Relaxed structures: Fm-3m Au(111) on Pm-3m TiTc(111)

9 cells of Au(111) on 4 of TiTc(111), with [01-1] along [10-1]; the film is strained by +0.1% and +0.1% in the plane and −0.2% along its normal. The learned potential PET-MAD placed the film on the substrate, for up to three pairs of terminations. DFT then relaxed up to 6 Å on each side of the interface, with the rest of the substrate held and the rest of the film rigid, and the same atoms of each slab alone.

The strained slab of Fm-3m Au(111) alone (Au45), relaxed in r2SCAN+rVV10:
45
Lattice="8.7343 0 0 -4.3672 7.5641 0 0 0 23.04" pbc="T T F"
Au -0.019 1.703 6.799
Au 2.892 1.703 6.799
Au 5.803 1.703 6.8
Au -1.475 4.224 6.799
Au 1.436 4.224 6.799
Au 4.348 4.224 6.799
Au -2.931 6.746 6.799
Au -0.02 6.745 6.799
Au 2.892 6.746 6.799
Au 2.892 0.023 9.178
Au 5.804 0.023 9.179
Au 8.715 0.023 9.179
Au 1.437 2.544 9.179
Au 4.348 2.544 9.179
Au 7.26 2.544 9.179
Au -0.019 5.066 9.179
Au 2.892 5.065 9.179
Au 5.804 5.066 9.178
Au 1.461 0.851 11.527
Au 4.373 0.851 11.527
Au 7.284 0.851 11.527
Au 0.006 3.372 11.527
Au 2.917 3.372 11.527
Au 5.829 3.372 11.527
Au -1.45 5.894 11.527
Au 1.461 5.894 11.527
Au 4.373 5.894 11.527
Au 0.009 1.69 13.893
Au 2.921 1.69 13.893
Au 5.832 1.69 13.893
Au -1.446 4.211 13.893
Au 1.465 4.211 13.893
Au 4.376 4.211 13.893
Au -2.902 6.732 13.893
Au 0.009 6.732 13.893
Au 2.921 6.732 13.893
Au 0.009 0.011 16.315
Au 2.92 0.011 16.315
Au 5.832 0.011 16.315
Au -1.447 2.532 16.315
Au 1.464 2.532 16.315
Au 4.376 2.532 16.315
Au -2.903 5.053 16.315
Au 0.009 5.053 16.315
Au 2.92 5.053 16.315

The interface (Au45Tc28Ti28), relaxed in r2SCAN+rVV10:
101
Lattice="8.7343 0 0 -4.3672 7.5641 0 0 0 36" pbc="T T F"
Ti 0.004 2.51 6.558
Ti 4.371 2.51 6.558
Ti -2.18 6.293 6.558
Ti 2.187 6.293 6.558
Tc 2.186 1.253 7.358
Tc 6.553 1.253 7.358
Tc 0.002 5.035 7.358
Tc 4.369 5.035 7.358
Ti -2.181 3.78 8.157
Ti 2.186 3.78 8.157
Ti -4.364 7.562 8.157
Ti 0.003 7.562 8.157
Tc 0.001 2.52 9.026
Tc 4.368 2.52 9.026
Tc -2.183 6.302 9.026
Tc 2.184 6.302 9.026
Ti 2.184 1.26 9.952
Ti 6.551 1.26 9.952
Ti 0 5.042 9.952
Ti 4.367 5.042 9.952
Tc -2.183 3.781 10.813
Tc 2.184 3.781 10.813
Tc -4.367 7.563 10.813
Tc 0.001 7.563 10.813
Ti 0 2.521 11.694
Ti 4.367 2.521 11.694
Ti -2.184 6.303 11.694
Ti 2.184 6.303 11.694
Tc 2.184 1.261 12.585
Tc 6.551 1.261 12.585
Tc 0 5.043 12.585
Tc 4.367 5.043 12.585
Ti 4.377 0.011 13.442
Ti 2.203 3.776 13.44
Ti 6.54 3.769 13.483
Ti -4.354 7.557 13.473
Tc 0.003 2.502 14.359
Tc 4.382 2.528 14.41
Tc -2.195 6.309 14.366
Tc 2.193 6.31 14.365
Ti 0.005 5.045 15.116
Ti 2.236 1.287 15.21
Ti 6.529 1.252 15.208
Ti 4.352 5.024 15.21
Tc 4.376 0.008 16.226
Tc 2.199 3.783 16.211
Tc 4.344 7.552 16.255
Tc -2.177 3.783 16.392
Ti 0.089 2.469 16.982
Ti 2.104 6.247 17.047
Ti -2.181 6.398 16.994
Ti 4.337 2.502 17.265
Tc -0.162 4.928 17.512
Tc 2.164 1.232 17.723
Tc 6.675 1.204 17.657
Tc 4.409 5.14 17.653
Au 1.972 4.05 18.975
Au 0.11 7.201 19.004
Au 0.109 1.822 19.696
Au 2.945 6.748 19.684
Au -2.828 6.798 19.667
Au -1.319 4.339 19.816
Au 3.089 1.779 20.149
Au 5.953 1.822 20.091
Au 4.557 4.239 20.108
Au 0.181 0.083 22.143
Au 0.217 5.139 22.053
Au 6.002 0.013 22.212
Au 1.585 2.645 22.246
Au 3.047 5.142 22.231
Au -1.266 7.563 22.23
Au -1.223 2.621 22.254
Au -2.691 5.154 22.265
Au 4.556 2.584 22.387
Au 1.681 0.888 24.577
Au 4.592 0.888 24.577
Au 7.504 0.888 24.577
Au 0.225 3.41 24.577
Au 3.137 3.41 24.577
Au 6.048 3.41 24.577
Au -1.23 5.931 24.577
Au 1.681 5.931 24.577
Au 4.592 5.931 24.577
Au 0.229 1.727 26.943
Au 3.14 1.727 26.943
Au 6.052 1.727 26.943
Au -1.227 4.248 26.943
Au 1.684 4.248 26.943
Au 4.596 4.248 26.943
Au -2.683 6.77 26.943
Au 0.229 6.77 26.943
Au 3.14 6.77 26.943
Au 0.228 0.048 29.365
Au 3.14 0.048 29.365
Au 6.051 0.048 29.365
Au -1.228 2.569 29.365
Au 1.684 2.569 29.365
Au 4.595 2.569 29.365
Au -2.683 5.091 29.365
Au 0.228 5.091 29.365
Au 3.14 5.091 29.365
